Relaxed structures: Pna21 MgSiN2(120) on Pmc21 AlGaN2(010) [wurtzite (10-10)]

1 cell of MgSiN2(120) on 4 of AlGaN2(010), with [001] along [001]; the film is strained by +2.3% and +1.8% in the plane and −1.0% along its normal. The learned potential PET-MAD placed the film on the substrate, for up to three pairs of terminations. DFT then relaxed up to 6 Å on each side of the interface, with the rest of the substrate held and the rest of the film rigid, and the same atoms of each slab alone.

The interface (32 Al, 32 Ga, 28 Mg, 120 N and 28 Si atoms), relaxed in r2SCAN+rVV10:
240
Lattice="0 5.0877 0 -12.5658 0 0 0 0 53.76" pbc="T T F"
N -9.424 1.965 7.356
N -6.283 1.965 7.356
N -3.141 1.965 7.356
N 0 1.965 7.356
Ga -9.425 0.17 7.57
Ga -6.283 0.17 7.57
Ga -3.142 0.17 7.57
Ga 0 0.17 7.57
Al -10.994 2.531 8.119
Al -7.853 2.531 8.119
Al -4.711 2.531 8.119
Al -1.57 2.531 8.119
N -10.995 4.422 8.225
N -7.853 4.422 8.225
N -4.712 4.422 8.225
N -1.57 4.422 8.225
Al -10.995 0.012 10.044
Al -7.854 0.012 10.044
Al -4.712 0.012 10.044
Al -1.571 0.012 10.044
N -10.995 1.895 9.96
N -7.854 1.895 9.96
N -4.713 1.895 9.96
N -1.571 1.895 9.96
Ga -9.425 2.53 10.888
Ga -6.283 2.53 10.888
Ga -3.142 2.53 10.888
Ga -0.001 2.53 10.888
N -9.425 4.499 10.87
N -6.283 4.499 10.87
N -3.142 4.499 10.87
N 0 4.499 10.87
Ga -9.424 0.002 12.728
Ga -6.283 0.002 12.728
Ga -3.142 0.002 12.728
Ga 0 0.002 12.728
N -9.424 1.963 12.757
N -6.283 1.963 12.757
N -3.142 1.963 12.757
N 0 1.963 12.757
Al -10.995 2.544 13.629
Al -7.854 2.544 13.629
Al -4.712 2.544 13.629
Al -1.571 2.544 13.629
N -10.995 4.433 13.666
N -7.854 4.433 13.666
N -4.712 4.433 13.666
N -1.571 4.433 13.666
Al -10.995 0 15.431
Al -7.854 0 15.431
Al -4.712 0 15.431
Al -1.571 0 15.431
N -10.995 1.889 15.394
N -7.854 1.889 15.394
N -4.712 1.889 15.394
N -1.571 1.889 15.394
Ga -9.424 2.546 16.332
Ga -6.283 2.546 16.332
Ga -3.142 2.546 16.332
Ga 0 2.546 16.332
N -9.424 4.507 16.303
N -6.283 4.507 16.303
N -3.142 4.507 16.303
N 0 4.507 16.303
Ga -9.424 0.002 18.163
Ga -6.283 0.002 18.163
Ga -3.142 0.002 18.163
Ga 0 0.002 18.163
N -9.424 1.963 18.192
N -6.283 1.963 18.192
N -3.142 1.963 18.192
N 0 1.963 18.192
Al -10.995 2.544 19.064
Al -7.854 2.544 19.064
Al -4.712 2.544 19.064
Al -1.571 2.544 19.064
N -10.995 4.433 19.101
N -7.854 4.433 19.101
N -4.712 4.433 19.101
N -1.571 4.433 19.101
N -10.995 1.889 20.829
N -7.854 1.889 20.829
N -4.712 1.889 20.829
N -1.571 1.889 20.829
Al -10.995 0 20.866
Al -7.854 0 20.866
Al -4.712 0 20.866
Al -1.571 0 20.866
N -9.424 4.507 21.738
N -6.283 4.507 21.738
N -3.142 4.507 21.738
N 0 4.507 21.738
Ga -9.424 2.546 21.767
Ga -6.283 2.546 21.767
Ga -3.142 2.546 21.767
Ga 0 2.546 21.767
Ga -9.431 0.001 23.596
Ga -6.281 0.003 23.59
Ga -3.134 0.008 23.594
Ga -0.001 0.008 23.595
N -9.426 1.961 23.619
N -6.275 1.96 23.611
N -3.14 1.964 23.62
N -0.006 1.965 23.625
Al -10.99 2.547 24.498
Al -7.847 2.546 24.486
Al -4.717 2.548 24.484
Al -1.575 2.547 24.49
N -11.02 4.438 24.531
N -7.852 4.433 24.489
N -4.691 4.437 24.524
N -1.569 4.439 24.565
N -7.821 1.879 26.24
Al -10.963 0.001 26.308
Al -1.557 0.007 26.324
N -10.986 1.893 26.257
N -4.722 1.892 26.253
N -1.596 1.9 26.259
Al -7.858 5.074 26.272
Al -4.751 5.086 26.288
N -9.416 4.49 27.093
N -6.292 4.491 27.101
Ga -12.555 2.526 27.187
Ga -3.173 2.519 27.181
Ga -9.378 2.565 27.183
Ga -6.295 2.571 27.194
N -12.557 4.517 27.288
N -3.146 4.522 27.255
N -0.054 1.767 28.903
Si -0.07 0.056 28.979
N -3.38 1.738 28.995
N -9.198 2.036 29.023
Mg -9.431 5.043 29.042
Mg -6.265 5.035 29.035
Si -3.145 5.046 28.957
N -6.247 2.089 29.187
N -1.619 4.617 29.674
N -4.452 4.278 29.8
Mg -11.022 2.49 29.9
Si -4.676 2.539 29.904
Mg -1.613 2.502 29.927
Si -7.846 2.529 29.95
N -11.282 4.596 29.963
N -7.81 4.273 30.157
N -7.951 1.725 31.491
N -4.557 2.056 31.585
Mg -4.796 5.011 31.738
Mg -1.628 5.022 31.733
Si -11.155 5.064 31.662
Si -8.006 5.068 31.683
N -11.34 1.716 31.809
N -1.641 2.064 31.971
N -9.583 4.61 32.357
N -12.436 4.263 32.542
Mg -9.567 2.463 32.607
Mg -6.406 2.475 32.6
Si -3.202 2.519 32.648
Si -0.063 2.519 32.654
N -6.635 4.596 32.7
N -3.222 4.265 32.858
N -3.415 1.72 34.181
N -12.544 2.063 34.345
Mg -9.619 5.01 34.435
Si -6.556 5.061 34.394
Si -3.421 5.061 34.396
N -6.768 1.717 34.502
Mg -0.21 5.009 34.453
N -9.617 2.068 34.677
N -4.989 4.609 35.091
Mg -4.994 2.463 35.332
Mg -1.831 2.465 35.309
N -7.849 4.265 35.259
Si -11.188 2.519 35.371
Si -8.052 2.519 35.37
N -2.058 4.6 35.418
N -11.202 4.264 35.584
N -11.413 1.72 36.902
N -7.975 2.063 37.066
Si -11.418 5.061 37.117
Si -1.987 5.061 37.114
N -2.199 1.717 37.222
Mg -8.207 5.009 37.174
Mg -5.05 5.01 37.155
N -5.048 2.068 37.397
N -0.421 4.609 37.811
Mg -9.828 2.465 38.03
N -3.281 4.265 37.979
Si -6.619 2.519 38.091
Si -3.484 2.519 38.09
Mg -0.425 2.463 38.052
N -10.055 4.6 38.139
N -6.633 4.264 38.305
N -6.844 1.72 39.622
N -3.406 2.063 39.786
Si -9.984 5.061 39.835
Si -6.849 5.061 39.837
N -10.196 1.717 39.943
Mg -3.639 5.009 39.894
Mg -0.481 5.01 39.876
N -0.479 2.068 40.118
N -8.418 4.609 40.532
N -11.278 4.265 40.7
Si -11.481 2.519 40.811
Mg -8.422 2.463 40.773
Mg -5.259 2.465 40.75
Si -2.05 2.519 40.812
N -5.486 4.6 40.859
N -2.065 4.264 41.026
N -2.245 1.726 42.348
N -11.371 2.048 42.502
Mg -11.583 5.022 42.612
Mg -8.436 5.002 42.624
Si -5.397 5.048 42.566
Si -2.26 5.061 42.56
N -5.598 1.71 42.651
N -8.435 2.052 42.841
N -3.82 4.618 43.262
Mg -3.848 2.485 43.37
Mg -0.616 2.481 43.395
N -6.667 4.25 43.436
Si -10.006 2.539 43.524
Si -6.884 2.519 43.507
N -0.884 4.624 43.552
N -10.037 4.268 43.678
N -10.186 1.729 45.067
N -6.722 2.018 45.232
Si -10.153 5.027 45.292
Si -0.711 5.029 45.269
N -0.954 1.709 45.423
Mg -3.833 5.069 45.441
N -3.821 2.041 45.513
Mg -7.022 5.03 45.517
Si -2.273 2.648 45.842
Si -5.35 2.777 45.904
N -11.761 4.59 45.879
Mg -11.733 2.566 46.081
Mg -8.577 2.573 46.093
N -2.05 4.252 46.051
N -8.84 4.563 46.234
N -5.376 4.295 46.424

The strained slab of Pna21 MgSiN2(120) alone (28 Mg, 56 N and 28 Si atoms), relaxed in r2SCAN+rVV10:
112
Lattice="0 5.0877 0 -12.5658 0 0 0 0 30.72" pbc="T T F"
N -0.086 1.752 6.534
N -9.184 2.014 6.729
Mg -9.444 0.023 6.847
Mg -6.298 0.025 6.875
N -3.406 1.714 6.9
Si -3.19 0.109 7.12
Si -0.105 0.234 7.06
N -6.262 2.043 7.077
Mg -11.002 2.486 7.435
N -1.641 4.583 7.445
Mg -1.628 2.522 7.519
N -4.513 4.256 7.531
Si -7.868 2.488 7.664
Si -4.746 2.488 7.683
N -11.292 4.566 7.727
N -7.841 4.275 7.89
N -7.988 1.729 9.278
N -4.577 2.086 9.402
Si -8.021 5.086 9.433
N -11.361 1.711 9.519
Si -11.14 5.067 9.451
Mg -4.846 5.031 9.556
Mg -1.623 5.036 9.586
N -1.645 2.077 9.696
N -9.59 4.601 10.119
Mg -9.591 2.463 10.331
Mg -6.443 2.481 10.346
N -12.434 4.263 10.301
Si -3.206 2.522 10.401
Si -0.065 2.51 10.389
N -6.656 4.594 10.458
N -3.224 4.276 10.612
N -3.409 1.724 11.937
N -12.537 2.068 12.101
Si -6.549 5.066 12.149
Mg -9.612 5.015 12.19
Mg -0.203 5.013 12.209
Si -3.414 5.066 12.152
N -6.761 1.721 12.257
N -9.61 2.073 12.432
N -4.983 4.613 12.846
N -7.842 4.269 13.014
Si -11.181 2.524 13.126
Si -8.045 2.523 13.125
Mg -4.987 2.468 13.087
Mg -1.824 2.469 13.065
N -2.051 4.604 13.174
N -11.195 4.269 13.34
N -11.406 1.724 14.657
N -7.968 2.068 14.821
Mg -8.2 5.013 14.929
Mg -5.043 5.015 14.911
Si -11.411 5.066 14.872
Si -1.98 5.066 14.87
N -2.192 1.721 14.978
N -5.041 2.073 15.153
N -0.414 4.613 15.567
N -3.274 4.269 15.735
Mg -9.821 2.469 15.785
Si -6.612 2.524 15.847
Si -3.477 2.523 15.846
Mg -0.418 2.468 15.808
N -10.048 4.604 15.894
N -6.627 4.269 16.061
N -6.837 1.724 17.378
N -3.4 2.068 17.542
Mg -3.632 5.013 17.65
Mg -0.475 5.015 17.631
Si -9.978 5.066 17.591
Si -6.842 5.066 17.593
N -10.19 1.721 17.698
N -0.473 2.073 17.873
N -8.411 4.613 18.287
Mg -8.415 2.468 18.528
Mg -5.253 2.469 18.506
N -11.271 4.269 18.455
Si -11.474 2.523 18.566
Si -2.044 2.524 18.567
N -5.48 4.604 18.615
N -2.058 4.269 18.781
N -2.238 1.73 20.104
N -11.364 2.053 20.257
Si -5.39 5.053 20.322
Si -2.253 5.066 20.315
N -5.591 1.715 20.407
Mg -11.576 5.026 20.367
Mg -8.43 5.006 20.38
N -8.428 2.056 20.597
N -3.813 4.623 21.018
Mg -3.841 2.49 21.126
Mg -0.609 2.485 21.15
N -6.66 4.254 21.192
Si -9.999 2.544 21.28
Si -6.877 2.524 21.263
N -0.877 4.629 21.308
N -10.03 4.273 21.434
N -10.179 1.733 22.823
N -6.715 2.022 22.988
Si -10.146 5.031 23.048
Si -0.705 5.034 23.025
N -0.947 1.713 23.179
Mg -3.826 5.074 23.197
N -3.814 2.045 23.269
Mg -7.015 5.035 23.272
Si -2.267 2.652 23.598
N -11.755 4.595 23.634
Si -5.343 2.781 23.659
Mg -11.727 2.57 23.837
Mg -8.571 2.578 23.849
N -2.044 4.257 23.807
N -8.834 4.568 23.99
N -5.369 4.299 24.179
